Relaxed surfaces of CdZn4S5 (R3m)

Miller indices refer to the conventional cell with roughly a = 3.9 Å, c = 47.7 Å. A slab's termination, or an adsorbate's site, needn't be the most stable one. Unless it was free, the lattice is the bulk crystal's, which may come from another functional.

A (11-20) slab (6 Cd, 30 S and 24 Zn atoms), relaxed in r2SCAN+rVV10:
60
Lattice="6.6676 0 0 2.2225 15.8861 0 0 0 24.0038" pbc="T T F"
S 4.499 14.76 6.66
S 6.635 2.534 7.095
S 2.221 8.667 7.148
S 6.676 11.738 7.122
S 4.426 5.589 7.153
Cd 0.259 0.101 7.315
Zn 4.681 12.703 7.583
Zn 4.655 3.425 7.707
Zn 2.454 6.509 7.731
Zn 6.915 9.587 7.718
Cd 5.472 15.753 8.756
Zn 1.016 3.182 9.05
Zn 7.738 12.483 9.032
S 7.766 14.805 8.999
Zn 5.484 6.299 9.081
Zn 3.288 9.413 9.057
S 3.302 11.749 9.14
S 3.226 2.389 9.15
S 1.024 5.518 9.197
S 5.491 8.626 9.209
S 4.439 14.818 10.892
S 6.569 2.439 11.012
S 4.362 5.522 11.021
S 2.18 8.643 11.017
S 6.657 11.756 11.024
Zn 4.342 3.181 11.09
Zn 2.151 6.303 11.107
Zn 6.635 9.419 11.11
Zn 4.427 12.502 11.072
Cd 8.799 15.794 11.071
Zn 1.009 3.181 12.914
Zn 5.484 6.303 12.896
Zn 3.301 9.419 12.894
Zn 7.761 12.502 12.932
Cd 5.465 15.794 12.933
S 3.235 2.439 12.992
S 1.028 5.522 12.983
S 5.514 8.643 12.986
S 3.324 11.756 12.98
S 7.773 14.818 13.112
S 4.358 5.518 14.806
S 2.158 8.626 14.795
S 6.56 2.389 14.853
Zn 2.151 6.299 14.923
Zn 6.622 9.413 14.947
S 6.636 11.749 14.863
Zn 4.35 3.182 14.954
Zn 4.404 12.483 14.972
S 4.432 14.805 15.005
Cd 8.806 15.753 15.248
Zn 1.321 3.425 16.297
Zn 5.787 6.509 16.273
Zn 3.582 9.587 16.285
Zn 8.015 12.703 16.421
Cd 3.593 0.101 16.689
S 3.302 2.534 16.909
S 1.092 5.589 16.851
S 5.555 8.667 16.855
S 3.342 11.738 16.882
S 7.833 14.76 17.344

A (11-20) slab (9 Cd, 45 S and 36 Zn atoms), relaxed in r2SCAN+rVV10 with the first 30 atoms held:
90
Lattice="6.6676 0 0 2.2225 15.8861 0 0 0 29.7781" pbc="T T F"
Cd 3.334 -0.001 12.964
S 3.334 2.514 12.964
Zn 1.111 3.27 12.964
S 1.111 5.592 12.964
Zn 5.556 6.342 12.964
S 5.556 8.664 12.964
Zn 3.334 9.415 12.964
S 3.334 11.737 12.964
Zn 7.779 12.483 12.964
S 7.779 14.796 12.964
Cd 0 -0.001 14.889
S 6.668 2.514 14.889
Zn 4.445 3.27 14.889
S 4.445 5.592 14.889
Zn 2.223 6.342 14.889
S 2.223 8.664 14.889
Zn 6.668 9.415 14.889
S 6.668 11.737 14.889
Zn 4.445 12.483 14.889
S 4.445 14.796 14.889
Cd 3.334 -0.001 16.814
S 3.334 2.514 16.814
Zn 1.111 3.27 16.814
S 1.111 5.592 16.814
Zn 5.556 6.342 16.814
S 5.556 8.664 16.814
Zn 3.334 9.415 16.814
S 3.334 11.737 16.814
Zn 7.779 12.483 16.814
S 7.779 14.796 16.814
S 4.574 14.784 6.647
S 6.733 2.571 7.111
S 6.722 11.755 7.12
S 4.509 5.619 7.171
S 2.289 8.698 7.167
Cd 0.335 0.134 7.274
Zn 4.73 12.728 7.579
Zn 4.744 3.452 7.707
Zn 2.533 6.54 7.735
Zn 6.973 9.609 7.718
Cd 5.525 15.768 8.762
S 7.825 14.825 8.929
Zn 7.781 12.504 9.033
Zn 1.109 3.206 9.075
Zn 5.565 6.324 9.104
Zn 3.347 9.449 9.082
S 3.35 11.784 9.144
S 3.321 2.412 9.152
S 1.106 5.545 9.201
S 5.548 8.65 9.207
S 4.512 14.859 10.909
S 6.677 2.472 11.048
S 2.239 8.679 11.044
S 6.69 11.776 11.025
Cd 8.869 15.821 10.98
Zn 4.461 3.226 11.061
S 4.453 5.561 11.054
Zn 2.245 6.347 11.088
Zn 6.691 9.446 11.095
Zn 4.464 12.541 11.079
S 6.677 2.472 18.73
Zn 4.461 3.226 18.717
S 4.453 5.561 18.724
Zn 2.245 6.347 18.69
S 2.239 8.679 18.734
Zn 6.691 9.446 18.683
Zn 4.464 12.541 18.7
S 6.69 11.776 18.753
Cd 8.869 15.821 18.798
S 4.512 14.859 18.869
S 3.321 2.412 20.626
S 1.106 5.545 20.577
S 5.548 8.65 20.571
S 3.35 11.784 20.634
Zn 1.109 3.206 20.703
Zn 5.565 6.324 20.674
Zn 3.347 9.449 20.696
Zn 7.781 12.504 20.745
S 7.825 14.825 20.849
Cd 5.525 15.768 21.016
Zn 2.533 6.54 22.043
Zn 4.744 3.452 22.071
Zn 6.973 9.609 22.06
Zn 4.73 12.728 22.199
Cd 0.335 0.134 22.504
S 4.509 5.619 22.607
S 2.289 8.698 22.611
S 6.733 2.571 22.667
S 6.722 11.755 22.658
S 4.574 14.784 23.131
